Relaxed structures from a DFT study of gaseous BH2(NHtBu); name: (tert-butylamino)borane

They can include metastable forms and fragments. An ion may have rearranged or come apart. Learned potentials proposed many of the starting structures.

The neutral form of BH2(NHtBu) (1 B, 4 C, 12 H and 1 N atoms, singlet), relaxed in ωB97X-D3(BJ):
18
pbc="F F F"
B -2.171 -0.865 0.048
H -1.873 -1.94 -0.389
H -3.31 -0.606 0.331
C 0.543 1.274 -0.982
C 0.234 0.148 0.015
C 0.712 -1.189 -0.549
C 0.931 0.429 1.353
N -1.221 0.126 0.248
H 1.627 1.359 -1.156
H 0.186 2.245 -0.599
H 0.047 1.083 -1.946
H 0.224 -1.416 -1.508
H 0.499 -2.015 0.146
H 1.799 -1.147 -0.715
H 0.715 -0.373 2.076
H 0.582 1.382 1.784
H 2.022 0.498 1.222
H -1.547 1.008 0.621

The cation of BH2(NHtBu) (1 B, 4 C, 12 H and 1 N atoms, charge +1, doublet), relaxed in ωB97X-D3(BJ):
18
pbc="F F F"
B -0.619 -0.156 -2.216
H -0.539 -1.029 -3.027
H -1.451 0.697 -2.218
C 1.243 -0.776 1.031
C 0.142 -0.034 0.268
C 0.236 1.507 0.535
C -1.259 -0.559 0.582
N 0.398 -0.138 -1.161
H 1.207 -1.856 0.823
H 1.091 -0.63 2.11
H 2.243 -0.392 0.776
H -0.538 2.056 -0.019
H 1.23 1.903 0.282
H 0.067 1.637 1.615
H -2.04 -0.006 0.037
H -1.339 -1.631 0.348
H -1.459 -0.433 1.655
H 1.387 -0.162 -1.422

The neutral form of BH(NHtBu) (1 B, 4 C, 11 H and 1 N atoms, doublet), relaxed in ωB97X-D3(BJ):
17
pbc="F F F"
B -0.644 -0.988 2.14
H -1.103 -1.904 2.767
C 1.241 -0.524 -0.873
C 0.039 0.061 -0.12
C 0.472 1.27 0.708
C -1.06 0.465 -1.111
N -0.503 -0.983 0.772
H 0.946 -1.415 -1.451
H 2.031 -0.819 -0.166
H 1.657 0.213 -1.578
H 0.876 2.05 0.044
H 1.249 0.991 1.435
H -0.378 1.689 1.267
H -1.927 0.882 -0.576
H -1.403 -0.406 -1.694
H -0.689 1.221 -1.821
H -0.803 -1.803 0.255

The cation of BH(NHtBu) (1 B, 4 C, 11 H and 1 N atoms, charge +1, singlet), relaxed in ωB97X-D3(BJ):
17
pbc="F F F"
B -1.361 0.658 1.678
H -2.215 0.341 2.419
C -0.643 -1.258 0.135
C 0.143 0.028 -0.135
C -0.12 0.578 -1.533
C 1.63 -0.136 0.16
N -0.41 1.045 0.866
H -1.724 -1.115 -0.046
H -0.314 -2.06 -0.541
H -0.475 -1.624 1.164
H 0.262 -0.137 -2.277
H -1.195 0.723 -1.714
H 0.401 1.536 -1.689
H 2.171 0.813 0.023
H 2.056 -0.869 -0.541
H 1.801 -0.499 1.185
H -0.007 1.978 0.847

The anion of BH(NHtBu) (1 B, 4 C, 11 H and 1 N atoms, charge -1, singlet), relaxed in ωB97X-D3(BJ):
17
pbc="F F F"
B -0.95 -1.828 1.375
H -1.196 -1.902 2.591
C 1.191 -0.751 -0.666
C 0.048 0.089 -0.079
C 0.544 1.512 0.206
C -1.114 0.135 -1.081
N -0.411 -0.513 1.187
H 0.836 -1.789 -0.766
H 2.055 -0.753 0.02
H 1.514 -0.364 -1.651
H 0.898 2.002 -0.717
H 1.38 1.496 0.928
H -0.267 2.129 0.632
H -1.924 0.779 -0.696
H -1.516 -0.885 -1.186
H -0.787 0.519 -2.065
H -0.302 0.125 1.967
